Relaxed surfaces of Ag3Ga4O8 (R-3m)

Miller indices refer to the conventional cell with roughly a = 6.0 Å, c = 18.3 Å. A slab's termination, or an adsorbate's site, needn't be the most stable one. Unless it was free, the lattice is the bulk crystal's, which may come from another functional.

A (10-11) slab (9 Ag, 12 Ga and 24 O atoms), relaxed in r2SCAN with the first 15 atoms held:
45
Lattice="5.9319 0 0 -2.966 6.3779 0 0 0 27.8806" pbc="T T F"
O 1.454 2.655 12.149
O 4.477 2.655 12.149
Ag 1.483 0.69 12.679
Ag 4.449 0.69 12.679
Ga 0 3.879 12.679
Ga 2.966 3.879 12.679
O -1.454 5.102 13.21
O 1.454 5.102 13.21
O 0 3.332 14.575
O 2.966 3.446 14.578
Ag 0 1.379 15.154
Ga -1.483 4.568 15.154
Ga 1.483 4.568 15.154
O 0 5.69 15.73
O 2.966 5.805 15.732
O 1.479 1.203 7.207
O 4.453 1.203 7.207
Ag -1.494 5.584 7.704
Ag 1.494 5.584 7.704
Ga 2.966 2.233 7.798
Ga 0 2.19 7.888
O -1.5 3.561 8.12
O 1.5 3.561 8.12
O 2.966 1.918 9.688
O 0 1.995 9.747
Ga 1.49 3.163 10.213
Ga 4.442 3.163 10.213
Ag 0 6.331 10.223
O 2.966 4.302 10.739
O 0 4.377 10.751
O -1.497 4.038 17.101
O 1.497 4.038 17.101
Ag 1.48 2.067 17.611
Ag 4.452 2.067 17.611
Ga 2.966 5.242 17.635
Ga 0 5.25 17.633
O 1.455 0.095 18.14
O 4.477 0.095 18.14
O 2.966 4.66 19.509
O 0 4.85 19.611
Ag 2.966 2.698 19.966
Ga -1.45 6.061 20.067
Ga 1.45 6.061 20.067
O 2.966 0.795 20.645
O 0 0.376 20.826

A (20-25) slab (15 Ag, 20 Ga and 40 O atoms), relaxed in r2SCAN with the first 30 atoms held:
75
Lattice="5.9319 0 0 -2.966 14.9763 0 0 0 24.0565" pbc="T T F"
O 0 4.589 10.224
O 2.966 4.698 10.188
O -1.454 12.105 10.264
O 1.454 12.105 10.264
Ga 1.483 5.947 10.361
Ga 4.449 5.947 10.361
Ga 0 13.435 10.361
Ga 2.966 13.435 10.361
O 0 7.196 10.534
O 2.966 7.305 10.498
O -1.454 14.765 10.458
O 1.454 14.765 10.458
Ag 0 2.937 11.415
Ag -1.483 10.425 11.415
Ag 1.483 10.425 11.415
O 0 13.545 12.331
O 2.966 13.654 12.296
O 1.511 6.085 12.372
O 4.42 6.085 12.372
Ga 0 7.415 12.469
Ga 2.966 7.415 12.469
Ga -1.483 14.903 12.469
Ga 1.483 14.903 12.469
O 2.966 1.176 12.642
O 0 1.285 12.606
O -1.511 8.745 12.565
O 1.511 8.745 12.565
Ag 1.483 4.405 13.522
Ag 4.449 4.405 13.522
Ag 0 11.894 13.522
Ag 2.966 7.191 7.398
Ag 2.966 0.174 7.501
O 1.473 3.156 8.045
O 4.459 3.156 8.045
O 2.966 10.615 8.039
O 0 10.659 8.087
Ga 0 4.397 8.297
O 1.473 5.709 8.255
O 4.459 5.709 8.255
O 0 13.166 8.287
Ga 2.966 4.312 8.388
Ga -1.503 11.839 8.351
Ga 1.503 11.839 8.351
O 2.966 13.143 8.357
Ag 0 8.913 9.241
Ag 1.463 1.531 9.321
Ag 4.469 1.531 9.321
Ag 2.966 9.035 9.344
O 0 7.615 14.401
O 1.461 0.06 14.495
O 4.471 0.06 14.495
O 2.966 7.496 14.462
Ga 0 1.381 14.607
Ga 2.966 1.38 14.573
O 1.47 2.712 14.638
O 4.461 2.712 14.638
Ga -1.481 8.846 14.634
Ga 1.481 8.846 14.634
O 2.966 10.118 14.568
O 0 10.225 14.615
Ag 2.966 5.802 15.64
Ag -1.506 13.372 15.683
Ag 1.506 13.372 15.683
Ga 2.966 10.456 16.447
O 0 1.555 16.544
O 2.966 1.631 16.561
Ga 1.503 2.894 16.607
Ga 4.429 2.894 16.607
O -1.471 9.2 16.591
O 1.471 9.2 16.591
Ga 0 10.448 16.557
O 2.966 4.135 16.798
O -1.489 11.679 16.76
O 1.489 11.679 16.76
O 0 3.887 17.059

A (10-14) slab (9 Ag, 12 Ga and 24 O atoms), relaxed in r2SCAN with the first 15 atoms held:
45
Lattice="5.9319 0 0 0 9.2012 0 0 0 23.3632" pbc="T T F"
O 0 5.595 10.63
O 2.966 5.497 10.69
Ga 1.483 4.241 10.808
Ga 4.449 4.241 10.808
Ag 1.483 8.842 10.808
Ag 4.449 8.842 10.808
O 0 2.986 10.925
O 2.966 2.888 10.985
O 1.454 7.47 12.312
O 4.477 7.47 12.312
Ag 2.966 1.553 12.523
Ga 0 6.153 12.523
Ga 2.966 6.153 12.523
O 1.454 4.837 12.733
O 4.477 4.837 12.733
O 2.966 1.561 7.182
O 0 1.614 7.26
Ag 0 4.615 7.433
Ga 1.484 0.364 7.544
Ga 4.448 0.364 7.544
O 0 8.304 7.539
O 2.966 8.285 7.616
Ga 2.966 2.433 8.942
O 1.497 3.678 8.872
O 4.435 3.678 8.872
Ga 0 2.327 9.144
Ag 0 6.941 9.056
Ag 2.966 6.86 9.076
O 1.506 1.045 9.363
O 4.426 1.045 9.363
O 0 0.1 13.946
O 2.966 0.195 13.979
Ag 1.491 3.433 14.225
Ag 4.441 3.433 14.225
Ga 1.479 8.051 14.303
Ga 4.453 8.051 14.303
O 0 6.725 14.433
O 2.966 6.801 14.363
Ga 0 0.832 15.7
Ga 2.966 0.846 15.817
O 1.475 2.123 15.753
O 4.457 2.123 15.753
Ag 0 5.118 15.826
O 1.494 8.851 16.133
O 4.438 8.851 16.133

A (11-20) slab (12 Ag, 16 Ga and 32 O atoms), relaxed in r2SCAN with the first 23 atoms held:
60
Lattice="7.0338 0 0 2.0312 8.9742 0 0 0 26.2638" pbc="T T F"
O 4.013 1.238 11.62
Ga 2.266 2.244 11.649
Ag 5.783 2.244 11.649
Ag 3.282 6.731 11.649
Ga 6.799 6.731 11.649
O 5.052 7.736 11.62
O 7.554 3.249 11.677
O 1.511 5.725 11.677
Ga 3.517 0 13.132
O 1.874 1.045 13.132
O 2.738 3.524 13.132
Ga 1.016 4.487 13.132
Ag 4.533 4.487 13.132
O 6.327 5.45 13.132
O 7.191 7.929 13.132
O 4.013 1.238 14.643
Ga 2.266 2.244 14.615
Ag 5.783 2.244 14.615
O 7.554 3.249 14.586
O 1.511 5.725 14.586
Ag 3.282 6.731 14.615
Ga 6.799 6.731 14.615
O 5.052 7.736 14.643
O 2.607 3.597 7.156
Ag 4.533 4.487 7.205
O 6.458 5.377 7.156
Ga 1.016 4.487 7.433
O 3.947 1.34 8.661
Ag 5.743 2.276 8.736
O 7.616 3.147 8.691
O 1.449 5.827 8.691
Ag 3.322 6.698 8.736
O 5.118 7.634 8.661
Ga 2.466 2.448 8.769
Ga 6.599 6.527 8.769
Ga 3.517 0 10.024
Ag 0 0 10.143
O 1.816 1.008 10.083
O 7.249 7.966 10.083
O 2.707 3.569 10.246
O 6.358 5.405 10.246
Ga 1.016 4.487 10.253
Ag 0 0 16.052
Ga 3.517 0 16.055
O 1.79 0.949 16.071
O 7.275 8.025 16.071
O 2.658 3.422 16.167
Ga 1.016 4.487 16.24
O 6.407 5.552 16.167
Ag 5.859 2.182 17.424
Ag 3.206 6.792 17.424
O 4.069 1.253 17.456
O 4.996 7.721 17.456
Ga 2.15 2.176 17.574
O 7.569 3.178 17.611
O 1.497 5.796 17.611
Ga 6.915 6.798 17.574
Ga 3.517 0 18.865
O 2.176 1.167 19.14
O 6.889 7.807 19.14
